Crystal record: BaTiAs2O8 (P-3m1)

BaTiAs2O8 was derived from BaTiV2O8 (P-3m1; itself a constructed crystal) by replacing V by As.

How was it computed?
HSE06: hybrid DFT (our DFT code), gave the structure
r2SCAN: meta-GGA DFT (our DFT code), relaxed for itself
PET-OMAD-S: machine-learned potential, relaxed for itself
MS0: meta-GGA DFT (VASP), at the HSE06 geometry

Computing times, on virtual CPUs of a shared Intel Xeon server
Method | k-points | One run
HSE06 (our DFT code) | 3×3×2 | 2.6 min on 1 CPU
r2SCAN (our DFT code) | 5×5×4 | 1.9 min on 1 CPU
MS0 (VASP) | 5×5×4 | not given
r2SCAN+rVV10 (our DFT code) | 5×5×4 | 79 s on 1 CPU
DD-r2SCANH (our DFT code) | 3×3×2 | 2.7 min on 1 CPU
HSE06+BSE (VASP) | 5×5×3 | not given
PET-OMAD-S | n/a | under 1 s on 1 CPU
One run is the wall time to compute the 12-atom cell from scratch, at fixed geometry with those k-points, plus any analysis of its bands, orbitals and charges, which differs between methods. One run of DD-r2SCANH (our DFT code) leaves out the run for its permittivity. Semilocal runs correct the energies, forces and stresses of HSE06 (our DFT code) for a coarse k-mesh, and a single run's time leaves them out. The time of a method with +BSE in its name includes its semilocal bands and screening, but not the run whose gap it borrows.

A machine-learned potential finds that this structure, once disturbed, distorts and gains at least 17 meV per atom. MS0 is the first meta-GGA “made simple”. MS0 typically makes a semiconductor's gap 0.6 eV too narrow. The HSE06 k-mesh is coarse, which can put its gap about 0.05 eV off.

Where are the atoms?
The crystal is trigonal (P-3m1). Its primitive cell in extended XYZ format, in Å:
12
Lattice="5.3759 0 0 -2.6879 4.6556 0 0 0 7.3889" pbc="T T T"
O 0 3.104 0.306
O 2.688 1.552 7.083
O -1.374 3.897 2.51
O 4.062 0.758 4.879
O 0 1.517 2.51
O 2.688 3.139 4.879
O 1.374 3.897 2.51
O 1.314 0.758 4.879
Ti 0 0 3.694
As 0 3.104 1.954
As 2.688 1.552 5.435
Ba 0 0 0

What does the calculation predict?
Property | Method and value
Band gap (eV) | HSE06 gives 4.18, r2SCAN gives 2.85, MS0 gives 3.14
Formation energy (eV/atom) | HSE06 gives −2.160, r2SCAN gives −2.253
Volume per atom (Å³) | HSE06 gives 15.41, r2SCAN gives 15.31, PET-OMAD-S gives 15.44
Bulk modulus (GPa) | PET-OMAD-S gives 66
Harmonic-mean hole mass (m_e) | r2SCAN gives 1.82, MS0 gives 1.85
Shear modulus (GPa) | PET-OMAD-S gives 28

In HSE06 the gap is indirect. The hybrid DD-r2SCANH in our DFT code disagrees on the band gap, giving 5.57 eV. Excitons were added by the Bethe-Salpeter equation (HSE06+BSE, in VASP), on r2SCAN bands moved rigidly to the gap of HSE06. In tests, such excitons' binding energies lay 10 to 90% above those of published calculations. The ions are held still. In a polar crystal their screening weakens the real binding, at times severalfold if it is well under 1 eV. The equation's k-mesh and limited bands can put its refractive index 5% off, or 10% near the absorption edge. HSE06's gap is often 1 to 3 eV too narrow in a wide-gap crystal, and about 1 eV in a thin film, which puts the excitons too low by as much, and an index up to 15% too high. In HSE06+BSE, the lowest direct exciton's binding energy is 1.14 eV and the mean refractive index at 589 nm is 1.99. The binding energy counts from the smallest direct gap, and that exciton is dark or weak.

What is known of its stability?
At 0 K, HSE06 finds it unstable, with imaginary vibration at the zone centre (down to 88i cm⁻¹).